Relaxed crystal structures

Sr2V3O9 (Cc), relaxed in r2SCAN+U+rVV10:
{"group": "Cc", "cell": {"a": 7.533, "b": 16.21, "c": 6.911, "beta": 120.13}, "sites": [["Sr", "4a", 0, 0.0482, 0], ["Sr", "4a", 0.0033, 0.374, 0.5007], ["V", "4a", 0.0013, 0.4214, 0.0005], ["V", "4a", 0.0021, 0.1602, 0.5025], ["V", "4a", 0.2206, 0.2451, 0.2201], ["O", "4a", 0.0008, 0.2128, 0.0073], ["O", "4a", 0.1157, 0.0987, 0.7303], ["O", "4a", 0.1442, 0.3603, 0.2392], ["O", "4a", 0.1652, 0.482, 0.9712], ["O", "4a", 0.1723, 0.2238, 0.4757], ["O", "4a", 0.3312, 0.2746, 0.0238], ["O", "4a", 0.3369, 0.0192, 0.5319], ["O", "4a", 0.3604, 0.1387, 0.2598], ["O", "4a", 0.3888, 0.4027, 0.7773]]}

K3V3O8 (P-3m1), relaxed in r2SCAN+U+rVV10:
{"group": "P-3m1", "cell": {"a": 5.613, "c": 7.307}, "sites": [["K", "1a", 0, 0, 0], ["K", "2d", "1/3", "2/3", 0.3205], ["V", "1b", 0, 0, 0.5], ["V", "2d", "1/3", "2/3", 0.747], ["O", "2d", "1/3", "2/3", 0.9722], ["O", "6i", 0.1664, 0.8336, 0.6627]]}

PtO2 (Pnnm), no spin, relaxed in r2SCAN+U+rVV10:
{"group": "Pnnm", "cell": {"a": 4.515, "b": 4.489, "c": 3.142}, "sites": [["Pt", "2a", 0, 0, 0], ["O", "4g", 0.2606, 0.3597, 0]]}

VO2 (P21/c), relaxed in r2SCAN+U+rVV10:
{"group": "P2_1/c", "cell": {"a": 5.984, "b": 4.443, "c": 5.338, "beta": 123.98}, "sites": [["V", "4e", 0.2484, 0.9915, 0.0097], ["O", "4e", 0.1023, 0.2024, 0.1976], ["O", "4e", 0.4013, 0.7002, 0.2937]]}

MnV2O5 (Cmcm), relaxed in r2SCAN+U+rVV10:
{"group": "Cmcm", "cell": {"a": 3.762, "b": 9.544, "c": 10.106}, "sites": [["Mn", "4c", 0, 0.1861, 0.25], ["V", "8f", 0, 0.1393, 0.5696], ["O", "4c", 0, 0.7814, 0.25], ["O", "8f", 0, 0.036, 0.1119], ["O", "8f", 0, 0.3062, 0.0591]]}

MnV2O5 (Cmcm), relaxed in r2SCAN+U+rVV10:
{"group": "Cmcm", "cell": {"a": 3.647, "b": 10.23, "c": 11.179}, "sites": [["Mn", "4c", 0, 0.8959, 0.25], ["V", "8f", 0, 0.2002, 0.0965], ["O", "8f", 0, 0.0439, 0.1255], ["O", "8f", 0, 0.2352, 0.5759], ["O", "4c", 0, 0.2948, 0.25]]}
